Relaxed point defects in AgMg2InSe4 (Cm)

Each is one defect in a periodic cell, named by the atoms that it adds and removes. Nearby atoms may have rearranged, and its site needn't be the most stable one. Unless it was free, the lattice is the bulk crystal's, which may come from another functional.

One interstitial S atom (Ag6In6Mg12SSe24, charge -2), loosely relaxed in r2SCAN+rVV10:
49
Lattice="4.3522 -6.3566 6.5498 4.3522 6.3566 6.5498 -11.0915 -6.3566 6.4917" pbc="T T T"
In -2.104 -2.136 2.848
Mg 1.506 -0.023 3.754
Se 0.161 -2.114 4.435
Se 0.29 2.099 4.545
Se -7.529 -4.26 4.551
Se -3.904 -2.14 4.761
Ag -3.226 -4.067 6.367
Ag -3.23 -0.21 6.358
Ag 4.309 -6.306 6.562
Ag 4.281 2.086 6.567
Ag 4.391 -2.109 6.689
S 1.674 4.223 6.809
Mg -0.084 -2.119 7.084
Mg 0.134 -6.609 7.162
Mg -7.773 -4.179 7.165
Mg 0.113 2.364 7.165
Se -8.868 -6.345 7.812
Se -1.094 -4.344 7.768
Se -1.11 0.099 7.771
Se -5.34 -4.284 8.173
Se 2.235 -2.124 8.37
Se 2.382 -6.013 8.463
Se 2.357 1.738 8.47
In -5.227 -2.106 9.661
In -5.552 -6.319 9.864
In 2.266 -4.101 10.07
In 2.266 -0.164 10.095
Mg -1.727 -4.315 10.2
Mg -1.718 0.077 10.209
Mg -1.902 -8.472 10.325
Mg 5.872 2.165 10.304
Mg 6.104 -2.112 10.795
Se -2.913 -2.118 10.943
Se -3.185 -6.331 11.1
Se 4.655 0.043 11.094
Se -6.888 -2.109 11.508
Se -7.376 -10.537 11.613
Se -7.385 -6.402 11.613
Se 0.32 -4.326 11.687
Se 0.32 0.047 11.711
Ag 0.685 -2.154 13.034
Mg -3.453 -2.113 13.523
Mg -3.428 -6.397 13.715
Se -4.531 -4.232 14.356
Se 2.818 -2.114 14.446
Se -4.543 -8.468 14.628
Se -0.991 -6.291 14.714
Se -1.221 -2.114 14.902
In -1.191 -4.262 16.413

One interstitial S atom (Ag6In6Mg12SSe24), loosely relaxed in r2SCAN+rVV10:
49
Lattice="4.3522 -6.3566 6.5498 4.3522 6.3566 6.5498 -11.0915 -6.3566 6.4917" pbc="T T T"
In -2.153 -2.072 3.332
Mg 1.736 0.058 3.833
Se 0.21 -2.038 4.492
Se -4.029 -2.086 5.024
Ag -3.3 -4.214 6.361
Ag -3.341 -0.024 6.48
Ag 4.446 2.585 6.744
Mg 0.007 -6.319 7.094
Mg -7.618 -4.235 7.094
Ag 4.506 -2.772 7.09
Mg -0.026 -2.093 7.085
Mg 0.006 2.142 7.118
Se -8.816 -6.318 7.839
Se -1.157 -4.213 7.797
Se -1.151 0.029 7.822
Se -5.267 -4.167 8.21
Se 2.317 -6.306 8.314
Se 2.327 2.143 8.34
Se 2.268 -2.133 8.366
In -5.54 -6.289 9.842
In -5.508 -2.1 9.831
In 2.194 -4.236 9.95
In 2.273 0.013 9.905
Mg -1.841 -8.425 10.224
Mg -1.849 -4.206 10.225
Mg -1.8 0.036 10.251
Mg 5.808 2.193 10.272
Mg 6.036 -2.165 10.446
Se -3.125 -10.551 11.011
Se -3.165 -6.321 11.024
Se -3.113 -2.078 11.006
Se 4.651 0.005 11.047
Se 4.587 -4.233 11.079
S -7.33 -5.067 11.214
Se -7.351 -10.471 11.436
Se -7.307 -7.598 11.424
Se 0.296 -4.276 11.616
Se 0.382 -0.004 11.586
Se -7.241 -1.715 11.68
Ag 1.065 -2.158 12.931
Ag -6.651 -12.267 13.127
Mg -3.384 -6.329 13.61
Mg -3.332 -2.067 13.603
Se -4.427 -4.188 14.405
Se 3.214 -2.085 14.351
Se -4.337 -8.483 14.518
Se -0.961 -2.03 14.71
Se -1.046 -6.327 14.795
In -1.079 -4.152 16.251

One interstitial S atom (Ag6In6Mg12SSe24, charge -1, atomic moments summing to 0.7 μB), loosely relaxed in r2SCAN+rVV10:
49
Lattice="4.3522 -6.3566 6.5498 4.3522 6.3566 6.5498 -11.0915 -6.3566 6.4917" pbc="T T T"
Ag 0.108 0.045 0.194
In -2.125 -2.126 3.472
Mg 1.58 0.141 3.673
Se 0.309 -2.065 4.498
Se -7.477 -4.234 4.66
Se 0.354 2.085 4.968
Se -3.983 -2.084 5.205
Ag 4.2 2.125 6.33
Ag -3.57 -4.235 6.666
Ag 4.466 -2.178 6.742
Mg -0.002 -6.418 7.084
Mg -0.025 -2.064 7.085
Mg -8.118 -4.227 7.233
Mg -0.016 2.104 7.463
Se -1.159 -4.245 7.639
Se -8.603 -6.669 7.816
Se -1.222 -0.028 7.979
S 4.937 -4.166 8.271
Se 2.238 -1.98 8.348
Se 2.262 -6.48 8.357
Se -5.648 -4.234 8.35
Se 2.376 2.118 8.465
In 2.672 -4.23 9.769
In -5.497 -6.376 9.858
In -5.512 -2.091 9.863
In 2.231 0.012 10.028
Mg -1.643 -4.223 10.093
Mg 5.911 -2.327 10.163
Mg 5.902 2.102 10.213
Mg -1.807 -8.465 10.416
Mg -1.816 -0.01 10.422
Se -3.049 -6.252 10.933
Se -3.067 -2.211 10.958
Se 4.667 -0.099 11.038
Se 0.578 -4.225 11.345
Se -7.391 -10.607 11.53
Se -7.309 -6.51 11.64
Se -7.357 -1.986 11.604
Se 0.365 -0.03 11.753
Ag 1.068 -6.17 12.98
Ag 1.079 -2.286 12.991
Mg -3.145 -6.08 13.521
Mg -3.162 -2.347 13.553
Se -4.642 -4.226 14.238
Se -4.222 -8.121 14.326
Se 3.155 -2.102 14.523
Se -0.91 -6.288 14.864
Se -0.908 -2.18 14.866
In -1.083 -4.235 16.483
